Relaxed structures: P63/mmc WSe2(0001) on R-3m MgAl2Se4(0001)

4 cells of WSe2(0001) on 3 of MgAl2Se4(0001), with [2-1-10] along [10-10]; the film is strained by +1.7% and +1.7% in the plane and −0.5% along its normal. The learned potential PET-MAD placed the film on the substrate, for up to three pairs of terminations. DFT then relaxed up to 6 Å on each side of the interface, with the rest of the substrate held and the rest of the film rigid, and the same atoms of each slab alone.

The interface (12 Al, 6 Mg, 56 Se and 16 W atoms), relaxed in r2SCAN+rVV10:
90
Lattice="0 6.7102 0 -5.8112 -3.3551 0 0 0 64" pbc="T T F"
Se -5.808 1.104 7.524
Se -1.934 1.104 7.524
Se -3.871 4.459 7.524
Al -5.809 -1.133 8.584
Al -3.872 2.222 8.584
Al -1.934 5.577 8.584
Se -5.81 -1.119 10.867
Se -3.873 2.236 10.867
Se -1.936 5.591 10.867
Mg -3.874 -2.237 12.301
Mg -1.937 1.118 12.301
Mg 0 4.473 12.301
Se -3.874 0 13.734
Se 0 0 13.734
Se -1.937 3.355 13.734
Al -3.874 0 16.018
Al 0 0 16.018
Al -1.937 3.355 16.018
Se -3.874 -2.237 17.071
Se -1.937 1.118 17.071
Se 0 4.474 17.071
Se -3.874 0 20.389
Se 0 0 20.389
Se -1.937 3.355 20.389
Al -3.874 -2.237 21.441
Al -1.937 1.118 21.441
Al 0 4.473 21.441
Se -3.874 -2.237 23.726
Se -1.937 1.118 23.726
Se 0 4.474 23.726
Mg -3.874 0 25.158
Mg 0 0 25.158
Mg -1.937 3.355 25.158
Se -1.936 -1.117 26.591
Se -3.875 2.234 26.589
Se 0 2.237 26.593
Al -1.938 -1.118 28.875
Al -3.876 2.233 28.872
Al 0 2.236 28.877
Se -3.873 -0.004 29.934
Se -5.806 3.354 29.928
Se -1.945 3.355 29.922
Se -3.99 -2.02 33.45
Se -1.095 -0.344 33.459
Se -3.991 1.345 33.456
Se -1.075 3.01 33.462
W -3.028 -0.34 35.101
W -0.115 1.331 35.102
W -3.018 3.016 35.101
W -0.117 4.693 35.104
Se -3.99 -2.019 36.747
Se -1.09 -0.342 36.748
Se -3.99 1.34 36.748
Se -1.081 3.012 36.749
Se -3.025 -0.342 39.97
Se -0.119 1.335 39.97
Se -3.025 3.013 39.97
Se -0.119 4.691 39.97
W -3.993 -2.02 41.618
W -1.087 -0.343 41.618
W -3.993 1.335 41.618
W -1.087 3.013 41.618
Se -3.025 -0.342 43.267
Se -0.12 1.335 43.267
Se -3.025 3.013 43.267
Se -0.12 4.691 43.267
Se -3.992 -2.021 46.484
Se -1.086 -0.343 46.484
Se -3.992 1.335 46.484
Se -1.086 3.012 46.484
W -3.024 -0.343 48.131
W -0.119 1.335 48.131
W -3.024 3.013 48.131
W -0.119 4.69 48.131
Se -3.992 -2.021 49.779
Se -1.086 -0.343 49.779
Se -3.992 1.334 49.779
Se -1.086 3.012 49.779
Se -3.021 -0.338 53.109
Se -0.116 1.34 53.109
Se -3.021 3.018 53.109
Se -0.116 4.695 53.109
W -3.989 -2.015 54.751
W -1.084 -0.338 54.751
W -3.989 1.34 54.751
W -1.084 3.017 54.751
Se -3.019 -0.338 56.396
Se -0.114 1.34 56.396
Se -3.019 3.017 56.396
Se -0.114 4.695 56.396

The strained slab of P63/mmc WSe2(0001) alone (32 Se and 16 W atoms), relaxed in r2SCAN+rVV10:
48
Lattice="0 6.7102 0 -5.8112 -3.3551 0 0 0 38.4" pbc="T T F"
Se -4.001 -2.019 7.705
Se -1.096 -0.341 7.705
Se -4.001 1.336 7.705
Se -1.096 3.014 7.705
W -3.033 -0.341 9.351
W -0.127 1.336 9.351
W -3.033 3.014 9.351
W -0.127 4.692 9.351
Se -4.001 -2.019 10.997
Se -1.095 -0.341 10.997
Se -4.001 1.337 10.997
Se -1.096 3.014 10.997
Se -3.05 -0.34 14.293
Se -0.144 1.338 14.293
Se -3.05 3.015 14.293
Se -0.144 4.693 14.293
W -4.018 -2.018 15.942
W -1.112 -0.34 15.942
W -4.018 1.337 15.942
W -1.112 3.015 15.942
Se -3.05 -0.34 17.591
Se -0.145 1.338 17.591
Se -3.05 3.015 17.591
Se -0.145 4.693 17.591
Se -4.017 -2.018 20.808
Se -1.112 -0.341 20.808
Se -4.017 1.337 20.808
Se -1.112 3.014 20.808
W -3.05 -0.34 22.455
W -0.144 1.337 22.455
W -3.05 3.015 22.455
W -0.144 4.693 22.455
Se -4.017 -2.018 24.103
Se -1.111 -0.341 24.103
Se -4.017 1.337 24.103
Se -1.111 3.014 24.103
Se -3.047 -0.335 27.433
Se -0.141 1.342 27.433
Se -3.047 3.02 27.433
Se -0.141 4.697 27.433
W -4.014 -2.013 29.074
W -1.109 -0.336 29.074
W -4.014 1.342 29.074
W -1.109 3.02 29.074
Se -3.045 -0.336 30.72
Se -0.139 1.342 30.72
Se -3.045 3.02 30.72
Se -0.139 4.697 30.72
